Relaxed structures from a DFT study of a Si vacancy near the interface of Si3N4 on Si(001)

They can include metastable forms and reference structures, such as a clean host or a free molecule. Learned potentials proposed many of the starting structures, and made any amorphous part.

A periodic cell (H18N72Si162, charge -4), relaxed in r2SCAN:
252
Lattice="11.5491 0 0 0 11.5491 0 0.5542 0.4135 28.1478" pbc="T T T"
N 6.858 3.543 0.034
N 11.393 5.044 0.076
Si 6.567 8.959 0.083
N 6.549 10.647 0.123
H 0.161 5.968 0.345
N 4.042 3.94 0.472
N 4.158 0.224 0.576
Si 9.712 0.463 0.821
Si 9.928 4.564 0.996
Si 9.722 8.469 0.994
Si 2.482 3.476 1.17
Si 5.646 3.811 1.24
Si 2.547 11.531 1.26
Si 2.818 7.744 1.36
Si 5.646 11.429 1.433
Si 5.215 7.839 1.577
Si 9.97 2.378 2.236
Si 2.133 5.682 2.383
Si 9.77 6.392 2.399
Si 5.889 5.814 2.547
Si 9.634 10.21 2.506
Si 5.993 1.93 2.609
Si 2.168 9.657 2.61
Si 2.268 1.818 2.729
Si 5.724 9.694 2.953
Si 0.185 6.066 3.742
Si 0.196 2.156 3.815
Si 8.044 2.172 3.754
Si 7.878 6.059 3.814
Si 0.102 9.896 3.808
Si 3.971 5.785 3.933
Si 7.83 9.862 3.992
Si 4.144 1.938 4.096
Si 3.849 9.742 4.257
Si 0.175 0.238 5.239
Si 0.192 4.114 5.151
Si 7.921 4.082 5.16
Si 0.182 7.937 5.192
Si 7.882 0.287 5.27
Si 4.048 3.937 5.35
Si 7.841 7.898 5.289
Si 3.951 7.716 5.375
Si 4.009 0.129 5.539
Si 9.808 0.181 6.637
Si 2.066 4.072 6.624
Si 6.017 4.073 6.623
Si 9.829 4.078 6.555
Si 9.809 7.87 6.591
Si 2.019 0.183 6.748
Si 6.009 0.17 6.749
Si 5.929 7.845 6.672
Si 2.027 7.853 6.686
Si 2.06 2.163 8.012
Si 5.957 2.16 8.011
Si 9.812 2.159 7.951
Si 9.813 5.966 7.99
Si 9.806 9.773 8.005
Si 5.87 5.95 8.062
Si 2.155 5.95 8.059
Si 2.157 9.764 8.071
Si 5.888 9.756 8.069
Si 7.898 2.158 9.344
Si 7.856 5.993 9.334
Si 4.007 2.182 9.366
Si 11.698 2.16 9.374
Si 0.196 5.979 9.357
Si 0.197 9.723 9.377
Si 7.856 9.711 9.367
Si 4.012 6.334 9.539
Si 4.025 9.483 9.536
Si 4.016 11.66 10.526
Si 7.872 0.174 10.617
Si 11.732 0.169 10.639
Si 3.998 4.202 10.617
Si 7.864 4.094 10.724
Si 11.731 4.09 10.749
Si 0.287 7.827 10.83
Si 7.758 7.824 10.826
Si 5.53 7.822 11.844
Si 5.911 0.199 11.921
Si 2.482 7.825 11.888
Si 2.138 0.183 11.954
Si 5.882 4.121 12.038
Si 9.796 7.79 12.049
Si 9.798 11.671 11.965
Si 2.144 4.118 12.091
Si 9.797 4.088 12.087
Si 2.098 9.763 13.245
Si 5.944 9.773 13.191
Si 2.149 2.114 13.317
Si 5.878 2.135 13.278
Si 9.805 2.068 13.26
Si 9.797 9.741 13.342
Si 2.151 6.03 13.527
Si 5.87 6.019 13.476
Si 9.8 5.95 13.581
Si 7.843 2.029 14.518
Si 4.045 10.024 14.522
Si 11.737 2.03 14.582
Si 7.826 9.738 14.619
Si 11.744 9.776 14.665
Si 4.025 2.196 14.769
Si 7.776 5.859 14.872
Si 11.792 5.933 14.942
Si 4.027 5.943 15.046
Si 4.115 8.227 15.94
Si 7.844 11.71 15.898
Si 11.646 11.713 15.994
Si 4.011 0.276 16.098
Si 7.872 3.763 16.063
Si 11.714 3.807 16.084
Si 7.758 7.873 16.114
Si 11.84 7.981 16.218
Si 3.999 3.824 16.534
H 9.604 9.791 17.166
Si 9.68 0.678 17.261
Si 9.797 3.147 17.267
Si 9.732 8.295 17.278
Si 5.898 8.537 17.438
Si 2.358 8.681 17.373
Si 6.022 11.703 17.364
Si 1.994 11.79 17.379
Si 6.169 3.223 17.614
Si 1.817 3.313 17.705
N 6.063 10.137 18.179
N 2.116 10.252 18.264
N 6.279 1.547 18.457
N 1.628 1.64 18.485
N 2.782 7.449 18.561
H 6.377 6.662 18.765
N 5.67 7.394 18.751
N 9.816 3.997 18.879
N 6.658 4.336 18.945
N 1.349 4.527 18.946
H 11.584 7.191 18.915
H 6.831 10.1 18.859
Si 4.192 6.849 19.401
Si 9.931 11.157 19.371
N 4.031 5.116 19.452
Si 1.363 7.346 19.536
N 11.134 9.889 19.452
Si 9.826 8.706 19.588
Si 8.236 4.065 19.657
Si 11.341 4.248 19.748
Si 1.249 10.152 19.779
Si 0.783 1.367 20.03
N 8.753 10.073 20.115
N 10.67 0.86 20.231
Si 6.42 1.688 20.195
Si 5.385 4.309 20.178
Si 2.478 4.905 20.255
H 10.052 1.653 20.357
N 7.83 2.619 20.614
N 1.634 8.743 20.563
N 5.115 2.714 20.703
N 0.504 2.921 20.656
N 1.751 6.342 20.821
N 1.593 11.538 20.811
H 4.005 10.242 20.876
N 9.31 7.762 20.991
H 6.159 8.71 20.993
N 8.4 5.048 21.084
N 4.165 7.182 21.195
N 10.961 5.067 21.273
N 6.001 0.569 21.506
Si 2.584 7.729 21.529
H 6.522 5.799 21.604
Si 8.367 9.222 21.585
N 5.79 5.102 21.67
Si 9.602 6.149 21.676
N 6.636 9.226 21.733
N 3.091 4.383 21.815
N 3.997 10.401 21.885
Si 11.255 3.486 22.036
Si 8.306 3.588 21.985
Si 4.897 1.802 22.15
Si 4.292 5.709 22.206
Si 2.656 11.479 22.219
Si 5.713 10.579 22.285
N 3.181 1.579 22.366
N 9.791 2.778 22.383
H 11.598 8.735 22.453
Si 2.511 3.112 22.83
H 11.032 11.569 22.805
N 11.316 7.976 23.062
N 2.418 8.082 23.121
N 0.827 3.044 23.217
N 8.972 9.542 23.23
N 9.293 6.417 23.419
N 7.997 3.808 23.704
N 5.447 2.035 23.817
Si 9.821 8.088 23.831
N 2.106 10.844 23.808
N 10.9 11.523 23.815
N 8.23 0.945 23.86
Si 9.112 2.417 23.901
N 4.225 5.946 23.917
Si 1.113 7.437 23.941
N 6.06 10.823 24.001
N 1.363 5.794 24.102
H 4.445 7.928 24.233
Si 9.234 11.079 24.181
Si 2.677 9.254 24.319
Si 6.594 0.882 24.445
N 3.087 3.529 24.373
H 0.603 5.28 24.54
Si 8.396 5.324 24.479
Si 2.833 5.203 24.748
N 4.312 8.825 24.691
Si 11.993 2.748 24.841
Si 0.808 11.543 24.78
N 7.046 6.296 24.887
Si 5.498 5.639 25.023
N 10.285 2.514 25.069
Si 4.47 2.793 25.071
N 1.412 8.441 25.334
Si 5.571 9.769 25.289
N 1.302 1.49 25.535
N 10.1 8.401 25.557
N 5.241 4.137 25.793
N 11.951 4.085 25.907
N 8.81 10.834 25.855
N 9.115 4.879 26.011
N 6.582 1.01 26.188
N 11.897 10.72 26.153
N 3.931 1.728 26.314
Si 10.309 3.72 26.256
N 6.985 8.839 26.272
Si 11.668 9.043 26.274
Si 6.773 7.08 26.446
Si 8.817 9.224 26.365
N 2.821 5.338 26.487
N 4.748 10.583 26.512
N 5.198 6.517 26.569
Si 5.043 0.632 27.012
Si 2.313 1.719 26.952
H 4.068 10.028 27.016
Si 8.006 11.939 27.039
Si 4.447 5.061 27.082
Si 1.421 4.579 27.169
H 10.265 3.245 27.633
Si 8.594 5.085 27.692
N 7.808 6.588 27.675
Si 11.997 11.086 27.84
N 9.048 1.325 27.892
N 2.068 3.186 27.938
N 11.601 9.253 28.033
N 2.044 11.886 27.999
H 7.752 2.988 28.14
H 8.377 7.317 28.094
H 3.003 8.343 28.071
N 8.845 9.009 28.072

A periodic cell (H18N72Si162, charge -4), relaxed in r2SCAN:
252
Lattice="11.5491 0 0 0 11.5491 0 0.5542 0.4135 28.1478" pbc="T T T"
N 6.859 3.524 0.034
N 11.39 5.021 0.086
Si 6.573 8.939 0.095
N 6.55 10.628 0.126
H 0.163 5.94 0.367
N 4.045 3.921 0.474
N 4.157 0.201 0.576
Si 9.701 0.44 0.823
Si 9.925 4.544 1.011
Si 9.727 8.453 0.996
Si 2.484 3.456 1.177
Si 5.649 3.788 1.244
Si 2.547 11.504 1.265
Si 2.82 7.714 1.363
Si 5.643 11.403 1.439
Si 5.216 7.809 1.578
Si 9.971 2.341 2.253
Si 2.138 5.655 2.394
Si 9.775 6.377 2.409
Si 9.63 10.194 2.5
Si 5.992 1.903 2.61
Si 5.893 5.787 2.554
Si 2.169 9.623 2.616
Si 2.273 1.791 2.728
Si 5.719 9.66 2.96
Si 0.209 2.124 3.829
Si 8.038 2.136 3.767
Si 0.19 6.041 3.75
Si 7.882 6.029 3.82
Si 0.098 9.846 3.803
Si 3.977 5.743 3.946
Si 7.831 9.807 3.987
Si 4.146 1.911 4.095
Si 3.846 9.683 4.274
Si 0.185 0.187 5.234
Si 0.212 4.088 5.159
Si 7.924 4.053 5.161
Si 0.217 7.902 5.213
Si 7.888 0.229 5.264
Si 7.823 7.849 5.317
Si 4.055 3.898 5.369
Si 3.953 7.659 5.407
Si 4.011 0.088 5.527
Si 9.84 4.051 6.545
Si 9.816 0.164 6.631
Si 2.072 4.038 6.644
Si 6.032 4.025 6.631
Si 9.821 7.835 6.576
Si 6.008 0.142 6.741
Si 2.03 0.157 6.75
Si 2.04 7.7 6.743
Si 5.918 7.697 6.736
Si 9.821 2.142 7.948
Si 2.103 2.128 8.026
Si 5.933 2.117 8.019
Si 9.826 5.94 7.976
Si 2.106 9.694 8.013
Si 5.941 9.688 8.018
Si 9.811 9.748 7.98
Si 2.278 5.83 8.187
Si 5.792 5.804 8.17
Si 7.896 2.162 9.325
Si 0.215 5.906 9.317
Si 7.863 5.917 9.291
Si 11.718 2.168 9.358
Si 4.02 2.389 9.402
Si 0.185 9.727 9.371
Si 4.021 9.657 9.413
Si 7.876 9.722 9.36
Si 4.026 5.039 9.989
Si 4.023 0.227 10.503
Si 7.883 0.188 10.605
Si 11.734 0.181 10.626
Si 4.01 7.563 10.645
Si 7.85 4.078 10.748
Si 7.854 7.784 10.743
Si 0.222 4.077 10.775
Si 11.748 7.785 10.752
Si 5.711 4.208 11.818
Si 2.146 0.249 11.933
Si 5.917 0.265 11.898
Si 2.328 4.196 11.894
Si 9.804 11.679 11.958
Si 9.811 4.065 12.066
Si 2.159 7.83 12.111
Si 5.876 7.832 12.084
Si 9.796 7.777 12.093
Si 2.171 2.231 13.237
Si 5.845 2.259 13.184
Si 5.971 9.89 13.236
Si 9.808 2.071 13.264
Si 9.799 9.758 13.34
Si 2.086 9.878 13.289
Si 5.892 5.894 13.504
Si 2.127 5.907 13.552
Si 9.805 5.911 13.584
Si 7.809 2.064 14.461
Si 11.771 2.051 14.537
Si 4.049 10.034 14.549
Si 4.022 2.224 14.723
Si 7.852 9.761 14.65
Si 11.726 9.797 14.689
Si 7.799 5.857 14.897
Si 11.775 5.935 14.97
Si 4.027 5.94 15.053
Si 4.116 8.225 15.949
Si 7.832 11.757 15.879
Si 11.655 11.75 15.985
Si 4.011 0.312 16.083
Si 7.871 3.755 16.056
Si 11.721 3.799 16.076
Si 7.764 7.88 16.127
Si 11.838 7.99 16.229
Si 3.999 3.822 16.52
Si 9.679 0.691 17.247
H 9.608 9.814 17.17
Si 9.801 3.156 17.258
Si 9.734 8.317 17.286
Si 5.9 8.546 17.441
Si 2.359 8.69 17.377
Si 6.019 11.718 17.356
Si 1.997 11.799 17.375
Si 6.168 3.235 17.615
Si 1.82 3.32 17.704
N 6.064 10.151 18.168
N 2.122 10.261 18.261
N 1.639 1.648 18.481
N 6.274 1.559 18.451
N 2.783 7.453 18.559
H 6.386 6.686 18.788
N 5.668 7.406 18.755
N 9.817 3.999 18.872
N 6.659 4.344 18.945
N 1.35 4.532 18.943
H 11.587 7.193 18.908
H 6.827 10.118 18.854
Si 4.192 6.852 19.405
N 11.136 9.896 19.444
Si 9.93 11.164 19.364
N 4.032 5.118 19.451
Si 1.364 7.348 19.534
Si 9.829 8.713 19.593
Si 8.238 4.067 19.656
Si 11.343 4.25 19.748
Si 1.251 10.158 19.778
Si 0.791 1.371 20.028
N 8.758 10.079 20.117
N 10.677 0.87 20.211
Si 6.42 1.691 20.195
Si 5.386 4.313 20.181
H 10.059 1.662 20.346
Si 2.479 4.906 20.256
N 7.833 2.619 20.607
N 1.634 8.746 20.558
N 5.118 2.717 20.705
N 0.51 2.924 20.654
N 1.75 6.344 20.817
N 1.596 11.542 20.81
H 4.009 10.253 20.869
N 9.31 7.762 20.987
H 6.163 8.712 20.984
N 8.403 5.046 21.083
N 4.163 7.182 21.195
N 10.962 5.066 21.271
N 6 0.568 21.5
Si 2.582 7.731 21.529
H 6.523 5.801 21.612
Si 8.369 9.222 21.587
N 5.79 5.107 21.672
Si 9.604 6.149 21.678
N 6.637 9.226 21.727
N 3.091 4.383 21.814
N 3.998 10.4 21.881
Si 11.258 3.482 22.037
Si 8.311 3.583 21.983
Si 4.9 1.8 22.152
Si 4.29 5.709 22.212
Si 2.658 11.477 22.223
Si 5.714 10.577 22.285
N 3.184 1.578 22.362
N 9.794 2.77 22.377
H 11.599 8.737 22.467
Si 2.513 3.11 22.831
H 11.033 11.556 22.806
N 11.314 7.965 23.058
N 2.416 8.077 23.119
N 0.829 3.039 23.216
N 8.974 9.536 23.229
N 9.292 6.411 23.419
N 8.001 3.799 23.7
N 5.449 2.026 23.818
Si 9.822 8.08 23.834
N 2.107 10.838 23.806
N 10.9 11.513 23.816
N 8.231 0.937 23.86
Si 9.115 2.408 23.898
N 4.224 5.939 23.922
Si 1.113 7.429 23.942
N 6.061 10.815 23.998
N 1.363 5.786 24.106
H 4.446 7.916 24.229
Si 9.235 11.07 24.186
Si 2.678 9.247 24.32
Si 6.595 0.873 24.449
N 3.089 3.522 24.374
Si 8.397 5.314 24.482
H 0.606 5.276 24.554
N 4.314 8.815 24.683
Si 11.997 2.74 24.842
Si 2.833 5.195 24.757
Si 0.808 11.534 24.784
N 7.045 6.283 24.887
Si 5.498 5.627 25.027
N 10.29 2.506 25.063
Si 4.469 2.781 25.075
N 1.413 8.435 25.331
Si 5.575 9.756 25.288
N 1.305 1.481 25.534
N 10.1 8.393 25.555
N 5.241 4.125 25.796
N 11.953 4.075 25.91
N 8.807 10.822 25.855
N 9.117 4.865 26.012
N 6.58 0.996 26.19
N 11.896 10.711 26.155
N 3.931 1.714 26.314
Si 10.311 3.706 26.258
N 6.987 8.824 26.266
Si 11.669 9.034 26.276
Si 6.775 7.067 26.448
Si 8.815 9.211 26.366
N 2.82 5.325 26.494
N 4.746 10.569 26.507
N 5.199 6.504 26.572
Si 5.041 0.616 27.014
Si 2.313 1.703 26.957
H 4.079 10.008 27.02
Si 8.004 11.925 27.044
Si 4.449 5.048 27.089
Si 1.421 4.562 27.178
H 10.266 3.226 27.633
Si 8.595 5.068 27.697
N 7.81 6.572 27.675
Si 11.996 11.071 27.847
N 9.046 1.318 27.887
N 2.069 3.168 27.94
N 11.603 9.236 28.03
N 2.046 11.868 28
H 7.756 2.97 28.139
H 8.381 7.3 28.092
H 2.999 8.308 28.074
N 8.848 8.991 28.07

A periodic cell (H18N72Si162, charge -3, net moment 1 μB), relaxed in r2SCAN:
252
Lattice="11.5491 0 0 0 11.5491 0 0.5542 0.4135 28.1478" pbc="T T T"
N 6.855 3.515 0.034
N 11.388 5.011 0.094
Si 6.565 8.93 0.082
N 6.544 10.618 0.129
H 0.143 5.942 0.354
N 4.039 3.915 0.475
N 4.152 0.194 0.58
Si 9.702 0.424 0.836
Si 9.919 4.532 1.008
Si 9.721 8.44 0.992
Si 2.479 3.447 1.174
Si 5.643 3.779 1.24
Si 2.543 11.497 1.264
Si 2.816 7.703 1.359
Si 5.638 11.392 1.438
Si 5.212 7.802 1.572
Si 9.965 2.331 2.253
Si 2.131 5.645 2.388
Si 9.768 6.366 2.406
Si 5.886 5.78 2.549
Si 9.628 10.16 2.521
Si 5.987 1.893 2.606
Si 2.167 9.613 2.615
Si 2.268 1.783 2.728
Si 5.711 9.649 2.958
Si 0.184 6.03 3.744
Si 0.203 2.115 3.826
Si 8.03 2.125 3.764
Si 7.874 6.02 3.816
Si 0.104 9.83 3.817
Si 3.971 5.733 3.939
Si 7.815 9.788 4.002
Si 4.142 1.9 4.094
Si 3.842 9.675 4.274
Si 0.199 4.08 5.15
Si 0.176 0.18 5.233
Si 7.92 4.045 5.154
Si 0.213 7.876 5.223
Si 7.882 0.22 5.263
Si 7.807 7.827 5.329
Si 4.049 3.89 5.361
Si 3.946 7.645 5.401
Si 4.005 11.628 5.526
Si 9.831 4.046 6.539
Si 9.809 0.161 6.63
Si 2.061 4.019 6.628
Si 6.029 4.008 6.621
Si 9.81 7.835 6.576
Si 2.021 0.146 6.742
Si 6.004 0.126 6.736
Si 2.052 7.687 6.759
Si 5.892 7.678 6.751
Si 9.813 2.142 7.944
Si 2.084 2.117 8.013
Si 5.936 2.103 8.006
Si 9.818 5.94 7.963
Si 2.096 9.689 8.014
Si 5.938 9.678 8.019
Si 9.805 9.748 7.98
Si 2.246 5.788 8.196
Si 5.802 5.765 8.19
Si 7.892 2.162 9.324
Si 0.19 5.912 9.318
Si 7.871 5.923 9.296
Si 11.708 2.167 9.356
Si 4.013 2.377 9.365
Si 4.014 9.658 9.402
Si 7.872 9.723 9.36
Si 11.725 9.731 9.373
Si 4.029 5.038 10.026
Si 4.015 0.236 10.511
Si 7.88 0.19 10.603
Si 11.726 0.185 10.625
Si 7.864 4.083 10.74
Si 4.011 7.571 10.682
Si 7.854 7.793 10.746
Si 11.744 4.082 10.766
Si 11.742 7.793 10.753
Si 5.743 4.248 11.818
Si 2.135 0.263 11.93
Si 5.914 0.279 11.893
Si 2.289 4.24 11.883
Si 9.798 11.687 11.959
Si 9.804 4.074 12.077
Si 9.795 7.785 12.097
Si 2.148 7.851 12.121
Si 5.883 7.852 12.098
Si 2.179 2.252 13.218
Si 5.832 2.276 13.171
Si 5.967 9.913 13.242
Si 9.803 2.078 13.265
Si 9.795 9.768 13.341
Si 2.08 9.898 13.294
Si 5.893 5.92 13.518
Si 2.12 5.935 13.563
Si 9.801 5.923 13.589
Si 7.798 2.083 14.455
Si 11.773 2.076 14.527
Si 4.044 10.047 14.552
Si 4.018 2.243 14.719
Si 7.849 9.775 14.651
Si 11.72 9.81 14.69
Si 7.799 5.87 14.904
Si 11.768 5.947 14.976
Si 4.023 5.952 15.061
Si 4.114 8.237 15.949
Si 7.826 11.774 15.872
Si 11.66 11.769 15.975
Si 4.009 0.329 16.078
Si 7.865 3.766 16.057
Si 11.719 3.812 16.078
Si 7.76 7.895 16.126
Si 11.836 8.004 16.229
Si 3.996 3.834 16.524
Si 9.68 0.704 17.235
H 9.603 9.82 17.158
Si 9.798 3.168 17.255
Si 9.732 8.325 17.285
Si 1.997 0.26 17.374
Si 5.896 8.555 17.443
Si 2.357 8.696 17.379
Si 6.017 11.73 17.353
Si 6.165 3.243 17.619
Si 1.817 3.329 17.706
N 6.059 10.163 18.161
N 2.12 10.269 18.254
N 6.271 1.568 18.448
N 1.638 1.656 18.477
N 2.778 7.457 18.554
H 6.388 6.705 18.8
N 5.661 7.414 18.751
N 9.813 4.005 18.868
N 6.655 4.35 18.945
N 1.345 4.538 18.941
H 11.583 7.198 18.904
H 6.815 10.13 18.856
N 4.027 5.121 19.448
Si 4.187 6.855 19.405
N 11.136 9.9 19.433
Si 9.93 11.166 19.358
Si 1.359 7.351 19.533
Si 9.828 8.718 19.594
Si 8.234 4.073 19.656
Si 11.339 4.254 19.749
Si 1.25 10.163 19.776
Si 0.789 1.377 20.027
N 8.758 10.085 20.112
N 10.674 0.876 20.198
Si 6.416 1.696 20.196
Si 5.381 4.317 20.183
H 10.055 1.666 20.342
Si 2.475 4.91 20.257
N 7.83 2.622 20.604
N 1.632 8.751 20.554
N 5.115 2.721 20.706
N 0.509 2.928 20.652
N 1.746 6.348 20.815
N 1.593 11.546 20.806
H 4.006 10.256 20.869
N 9.308 7.766 20.983
H 6.159 8.714 20.983
N 8.4 5.049 21.082
N 4.159 7.185 21.193
N 10.958 5.067 21.271
N 5.997 0.57 21.498
Si 2.579 7.736 21.527
H 6.518 5.807 21.613
Si 8.366 9.226 21.585
N 5.785 5.112 21.672
Si 9.6 6.152 21.677
N 6.635 9.23 21.723
N 3.087 4.386 21.814
N 3.995 10.402 21.881
Si 11.255 3.483 22.037
Si 8.308 3.585 21.982
Si 4.896 1.802 22.153
Si 4.285 5.712 22.214
Si 2.655 11.479 22.223
Si 5.71 10.579 22.284
N 3.18 1.58 22.361
N 9.79 2.77 22.374
H 11.595 8.741 22.471
Si 2.509 3.111 22.831
H 11.031 11.55 22.808
N 11.31 7.964 23.055
N 2.411 8.077 23.118
N 0.825 3.038 23.215
N 8.97 9.536 23.228
N 9.287 6.412 23.417
N 7.997 3.799 23.698
N 5.445 2.024 23.82
Si 9.818 8.079 23.832
N 2.103 10.838 23.806
N 10.896 11.511 23.818
N 8.227 0.936 23.861
Si 9.111 2.407 23.895
N 4.218 5.939 23.924
Si 1.109 7.427 23.939
N 6.058 10.815 23.999
N 1.359 5.784 24.106
H 4.441 7.915 24.23
Si 9.23 11.069 24.186
Si 2.674 9.246 24.319
N 3.084 3.52 24.375
Si 6.592 0.872 24.452
Si 8.393 5.314 24.48
H 0.599 5.275 24.551
N 4.309 8.814 24.684
Si 11.993 2.737 24.841
Si 2.827 5.193 24.758
Si 0.803 11.531 24.785
N 7.041 6.282 24.889
Si 5.493 5.625 25.028
N 10.285 2.504 25.062
Si 4.464 2.78 25.076
N 1.409 8.433 25.33
Si 5.568 9.755 25.286
N 1.299 1.478 25.538
N 10.097 8.389 25.555
N 5.236 4.123 25.797
N 11.949 4.072 25.911
N 8.804 10.819 25.857
N 9.112 4.865 26.011
N 6.579 0.993 26.194
N 11.89 10.707 26.157
N 3.926 1.712 26.318
Si 10.306 3.705 26.254
N 6.984 8.821 26.274
Si 11.665 9.029 26.273
Si 8.814 9.208 26.365
N 2.815 5.321 26.497
Si 6.771 7.062 26.45
N 4.744 10.567 26.51
N 5.194 6.501 26.575
Si 5.037 0.614 27.014
Si 2.308 1.698 26.958
H 4.067 10.008 27.013
Si 8 11.917 27.047
Si 4.444 5.044 27.088
Si 1.417 4.557 27.178
H 10.251 3.218 27.627
Si 8.588 5.061 27.694
N 7.803 6.565 27.681
Si 11.993 11.06 27.848
N 9.044 1.298 27.906
N 2.062 3.163 27.945
N 11.6 9.228 28.032
N 2.039 11.862 28.004
H 7.752 2.961 28.139
H 8.38 7.292 28.091
H 2.991 8.299 28.073
N 8.844 8.985 28.071
